Relaxed structures from a DFT study of O3 adsorbed on bare GaN(10-10)

They can include metastable forms and reference structures, such as a clean host or a free molecule. Learned potentials proposed many of the starting structures, and made any amorphous part.

A slab (Ga48N48O3), relaxed in r2SCAN+rVV10 with the first 48 atoms held:
99
Lattice="10.8451 0 0 -4.9375 9.0948 0 0 0 26" pbc="T T F"
N 8.517 0.959 5
N 0.464 2.475 5
N 3.256 3.991 5
N 6.048 5.507 5
N -2.005 7.022 5
N 0.787 8.538 5
Ga 1.319 0.9 5.248
Ga 4.111 2.416 5.248
Ga 6.903 3.932 5.249
Ga -1.15 5.448 5.248
Ga 1.642 6.963 5.248
Ga 4.434 8.479 5.248
Ga 6.825 0.746 5.797
Ga -1.228 2.262 5.797
Ga 1.564 3.777 5.797
Ga 4.356 5.293 5.797
Ga -3.697 6.809 5.797
Ga -0.904 8.325 5.797
N 3.105 0.939 5.881
N 5.897 2.455 5.882
N -2.155 3.97 5.882
N 0.637 5.486 5.881
N 3.429 7.002 5.881
N -4.624 8.518 5.881
N 7.118 0.207 7.729
N -0.935 1.723 7.729
N 1.857 3.238 7.729
N 4.649 4.754 7.729
N -3.404 6.27 7.729
N -0.612 7.786 7.729
Ga -0.011 0.02 7.779
Ga 2.781 1.536 7.779
Ga 5.574 3.052 7.779
Ga -2.48 4.567 7.779
Ga 0.313 6.083 7.779
Ga 3.105 7.599 7.779
N 1.699 0.199 8.649
Ga 8.215 1.515 8.622
N 4.491 1.715 8.649
Ga 0.163 3.03 8.622
N 7.283 3.232 8.65
Ga 2.955 4.546 8.622
N -0.769 4.747 8.649
Ga 5.747 6.062 8.622
N 2.023 6.262 8.649
Ga -2.306 7.577 8.622
N 4.815 7.778 8.649
Ga 0.486 9.093 8.622
Ga 1.387 0.752 10.505
N 8.508 0.956 10.487
Ga 4.198 2.278 10.505
N 0.46 2.47 10.482
Ga 6.981 3.794 10.507
N 3.263 3.991 10.482
Ga -1.077 5.309 10.506
N 6.056 5.512 10.488
Ga 1.719 6.827 10.506
N -2.009 7.018 10.465
Ga 4.508 8.338 10.507
N 0.793 8.539 10.465
Ga 1.548 3.808 11.338
Ga -0.918 8.351 11.342
Ga 6.795 0.763 11.379
N 3.091 0.966 11.383
Ga 9.591 2.291 11.351
N 5.888 2.479 11.398
N -2.169 3.998 11.404
Ga 4.346 5.331 11.351
N 0.627 5.504 11.388
Ga -3.694 6.844 11.379
N 3.414 7.029 11.403
N 6.205 8.539 11.398
N -0.604 7.771 13.142
N 1.873 3.208 13.241
N 7.109 0.177 13.271
Ga 2.803 1.495 13.299
N 9.917 1.69 13.25
Ga 5.607 3.019 13.319
Ga 8.366 4.545 13.333
N 4.673 4.731 13.25
Ga 0.311 6.085 13.302
N -3.374 6.261 13.271
Ga 3.123 7.587 13.333
Ga 5.906 9.069 13.319
Ga 8.126 1.643 13.888
Ga 0.091 3.154 13.867
Ga 2.889 4.673 13.867
Ga 5.688 6.207 13.889
Ga 5.334 0.047 14.029
N 1.707 0.186 14.044
N 4.498 1.701 14.044
Ga -2.298 7.679 14.029
N 7.287 3.229 14.133
N -0.759 4.739 14.077
N 2.023 6.25 14.078
N 4.814 7.775 14.133
O -1.627 7.246 15.843
O 0.393 8.347 15.844
O -0.744 8.03 16.498

A slab (Ga48N48O3), relaxed in r2SCAN+rVV10 with the first 48 atoms held:
99
Lattice="10.8451 0 0 -4.9375 9.0948 0 0 0 26" pbc="T T F"
N 8.517 0.959 5
N 0.464 2.475 5
N 3.256 3.991 5
N 6.048 5.507 5
N -2.005 7.022 5
N 0.787 8.538 5
Ga 1.319 0.9 5.248
Ga 4.111 2.416 5.248
Ga 6.903 3.932 5.249
Ga -1.15 5.448 5.248
Ga 1.642 6.963 5.248
Ga 4.434 8.479 5.248
Ga 6.825 0.746 5.797
Ga -1.228 2.262 5.797
Ga 1.564 3.777 5.797
Ga 4.356 5.293 5.797
Ga -3.697 6.809 5.797
Ga -0.904 8.325 5.797
N 3.105 0.939 5.881
N 5.897 2.455 5.882
N -2.155 3.97 5.882
N 0.637 5.486 5.881
N 3.429 7.002 5.881
N -4.624 8.518 5.881
N 7.118 0.207 7.729
N -0.935 1.723 7.729
N 1.857 3.238 7.729
N 4.649 4.754 7.729
N -3.404 6.27 7.729
N -0.612 7.786 7.729
Ga -0.011 0.02 7.779
Ga 2.781 1.536 7.779
Ga 5.574 3.052 7.779
Ga -2.48 4.567 7.779
Ga 0.313 6.083 7.779
Ga 3.105 7.599 7.779
N 1.699 0.199 8.649
Ga 8.215 1.515 8.622
N 4.491 1.715 8.649
Ga 0.163 3.03 8.622
N 7.283 3.232 8.65
Ga 2.955 4.546 8.622
N -0.769 4.747 8.649
Ga 5.747 6.062 8.622
N 2.023 6.262 8.649
Ga -2.306 7.577 8.622
N 4.815 7.778 8.649
Ga 0.486 9.093 8.622
Ga 1.395 0.761 10.503
N 8.52 0.963 10.489
Ga 4.194 2.284 10.505
N 0.459 2.471 10.468
Ga 6.975 3.79 10.514
N 3.265 3.994 10.467
Ga -1.079 5.311 10.492
N 6.034 5.498 10.503
Ga 1.731 6.825 10.498
N -2.014 7.018 10.482
Ga 4.508 8.332 10.507
N 0.793 8.538 10.481
Ga 1.557 3.807 11.335
Ga -0.926 8.362 11.334
Ga 6.807 0.784 11.358
N 3.098 0.963 11.376
Ga -1.228 2.288 11.365
N 5.885 2.489 11.418
N -2.152 3.999 11.421
Ga 4.314 5.305 11.41
N 0.615 5.509 11.367
Ga 7.119 6.839 11.355
N 3.417 7.024 11.396
N 6.205 8.544 11.395
N 1.883 3.219 13.132
N 7.135 0.176 13.248
Ga 0.401 6.113 13.228
N -0.611 7.761 13.23
Ga 2.811 1.519 13.29
N 9.919 1.695 13.271
Ga 8.323 4.501 13.297
N 4.603 4.711 13.327
N 7.456 6.231 13.27
Ga 3.125 7.55 13.329
Ga 5.905 9.064 13.32
Ga 5.568 3.029 13.365
Ga 5.349 0.129 13.883
Ga 8.133 1.642 13.9
Ga 5.647 6.176 13.908
Ga -2.395 7.738 13.873
Ga 0.241 2.987 13.993
N 1.694 0.222 14.094
N 4.488 1.698 14.124
Ga 2.8 4.609 14.126
N -0.707 4.745 14.072
N 2.013 6.281 14.102
N 4.819 7.769 14.121
N 7.281 3.221 14.158
O -0.606 4.827 15.428
O 0.83 3.493 15.837
O 2.105 3.89 15.886

A slab (Ga48N48O3), relaxed in r2SCAN+rVV10 with the first 48 atoms held:
99
Lattice="10.8451 0 0 -4.9375 9.0948 0 0 0 26" pbc="T T F"
N 8.517 0.959 5
N 0.464 2.475 5
N 3.256 3.991 5
N 6.048 5.507 5
N -2.005 7.022 5
N 0.787 8.538 5
Ga 1.319 0.9 5.248
Ga 4.111 2.416 5.248
Ga 6.903 3.932 5.249
Ga -1.15 5.448 5.248
Ga 1.642 6.963 5.248
Ga 4.434 8.479 5.248
Ga 6.825 0.746 5.797
Ga -1.228 2.262 5.797
Ga 1.564 3.777 5.797
Ga 4.356 5.293 5.797
Ga -3.697 6.809 5.797
Ga -0.904 8.325 5.797
N 3.105 0.939 5.881
N 5.897 2.455 5.882
N -2.155 3.97 5.882
N 0.637 5.486 5.881
N 3.429 7.002 5.881
N -4.624 8.518 5.881
N 7.118 0.207 7.729
N -0.935 1.723 7.729
N 1.857 3.238 7.729
N 4.649 4.754 7.729
N -3.404 6.27 7.729
N -0.612 7.786 7.729
Ga -0.011 0.02 7.779
Ga 2.781 1.536 7.779
Ga 5.574 3.052 7.779
Ga -2.48 4.567 7.779
Ga 0.313 6.083 7.779
Ga 3.105 7.599 7.779
N 1.699 0.199 8.649
Ga 8.215 1.515 8.622
N 4.491 1.715 8.649
Ga 0.163 3.03 8.622
N 7.283 3.232 8.65
Ga 2.955 4.546 8.622
N -0.769 4.747 8.649
Ga 5.747 6.062 8.622
N 2.023 6.262 8.649
Ga -2.306 7.577 8.622
N 4.815 7.778 8.649
Ga 0.486 9.093 8.622
Ga 1.385 0.75 10.5
N 8.508 0.957 10.489
Ga 4.188 2.28 10.493
N 0.461 2.469 10.481
Ga 6.988 3.798 10.505
N 3.262 3.994 10.482
Ga -1.079 5.308 10.507
N 6.058 5.512 10.492
Ga 1.717 6.824 10.506
N -2.009 7.02 10.47
Ga 4.515 8.34 10.51
N 0.79 8.539 10.469
Ga 1.541 3.816 11.335
Ga 4.342 5.34 11.345
Ga 6.799 0.752 11.38
N 3.098 0.965 11.375
Ga 9.592 2.293 11.355
N 5.882 2.471 11.396
N 8.672 3.998 11.41
N 0.621 5.508 11.386
Ga -3.692 6.848 11.388
N 3.414 7.034 11.399
Ga -0.916 8.344 11.354
N -4.636 8.542 11.405
N 9.921 1.689 13.249
N 1.872 3.213 13.234
N -0.61 7.761 13.164
N 7.112 0.178 13.277
Ga 2.723 1.477 13.251
Ga 5.642 3.07 13.273
N 4.668 4.736 13.251
Ga 0.308 6.062 13.312
N -3.37 6.266 13.287
Ga 3.129 7.576 13.333
Ga -4.918 9.076 13.341
Ga -2.463 4.551 13.352
Ga 8.136 1.645 13.888
N 4.519 1.651 13.89
Ga 0.084 3.166 13.873
Ga 2.868 4.702 13.852
Ga 5.687 6.216 13.893
N 1.705 0.203 14.127
N 7.285 3.228 14.144
N -0.761 4.739 14.117
N 2.013 6.268 14.096
Ga -2.313 7.698 14.056
N 4.815 7.781 14.134
Ga 0.445 9.044 14.077
O -1.547 7.315 15.888
O 0.376 8.61 15.946
O -0.822 8.224 16.532

A slab (Ga48N48O3), relaxed in r2SCAN+rVV10 with the first 48 atoms held:
99
Lattice="10.8451 0 0 -4.9375 9.0948 0 0 0 26" pbc="T T F"
N 8.517 0.959 5
N 0.464 2.475 5
N 3.256 3.991 5
N 6.048 5.507 5
N -2.005 7.022 5
N 0.787 8.538 5
Ga 1.319 0.9 5.248
Ga 4.111 2.416 5.248
Ga 6.903 3.932 5.249
Ga -1.15 5.448 5.248
Ga 1.642 6.963 5.248
Ga 4.434 8.479 5.248
Ga 6.825 0.746 5.797
Ga -1.228 2.262 5.797
Ga 1.564 3.777 5.797
Ga 4.356 5.293 5.797
Ga -3.697 6.809 5.797
Ga -0.904 8.325 5.797
N 3.105 0.939 5.881
N 5.897 2.455 5.882
N -2.155 3.97 5.882
N 0.637 5.486 5.881
N 3.429 7.002 5.881
N -4.624 8.518 5.881
N 7.118 0.207 7.729
N -0.935 1.723 7.729
N 1.857 3.238 7.729
N 4.649 4.754 7.729
N -3.404 6.27 7.729
N -0.612 7.786 7.729
Ga -0.011 0.02 7.779
Ga 2.781 1.536 7.779
Ga 5.574 3.052 7.779
Ga -2.48 4.567 7.779
Ga 0.313 6.083 7.779
Ga 3.105 7.599 7.779
N 1.699 0.199 8.649
Ga 8.215 1.515 8.622
N 4.491 1.715 8.649
Ga 0.163 3.03 8.622
N 7.283 3.232 8.65
Ga 2.955 4.546 8.622
N -0.769 4.747 8.649
Ga 5.747 6.062 8.622
N 2.023 6.262 8.649
Ga -2.306 7.577 8.622
N 4.815 7.778 8.649
Ga 0.486 9.093 8.622
Ga 1.394 0.761 10.505
N 8.529 0.969 10.5
Ga 4.189 2.28 10.508
N 0.463 2.471 10.465
Ga 6.969 3.788 10.5
N 3.261 3.993 10.471
Ga -1.084 5.314 10.483
N 6.039 5.504 10.495
Ga 1.733 6.827 10.493
N -2.014 7.021 10.48
Ga 4.509 8.336 10.514
N 0.793 8.537 10.481
Ga -0.932 8.368 11.339
Ga 6.813 0.783 11.358
N 3.092 0.966 11.386
Ga -1.204 2.286 11.392
N 5.885 2.486 11.408
Ga 1.557 3.787 11.353
N -2.152 3.987 11.384
Ga 4.321 5.308 11.396
N 0.612 5.495 11.367
Ga 7.116 6.859 11.354
N 3.413 7.023 11.402
N -4.646 8.56 11.409
N 1.856 3.213 13.158
Ga 8.289 4.527 13.21
Ga 0.427 6.137 13.187
N 7.438 6.24 13.233
N -0.588 7.758 13.211
N 7.146 0.179 13.254
Ga 2.791 1.497 13.316
N -0.874 1.752 13.326
Ga 5.58 3.026 13.349
N 4.627 4.717 13.304
Ga 3.12 7.544 13.339
Ga -4.911 9.084 13.359
Ga 5.353 0.138 13.876
Ga 8.164 1.648 13.892
Ga 5.65 6.195 13.898
Ga -2.343 7.651 13.957
N 1.736 0.155 14.119
N 4.489 1.705 14.114
N 7.302 3.229 14.12
Ga 2.844 4.587 14.079
N 2.013 6.24 14.116
N 4.812 7.783 14.128
Ga 0.249 3.091 14.156
N -0.818 4.783 14.151
O -1.08 5.514 15.233
O 1.172 3.118 15.919
O 2.344 3.726 15.889
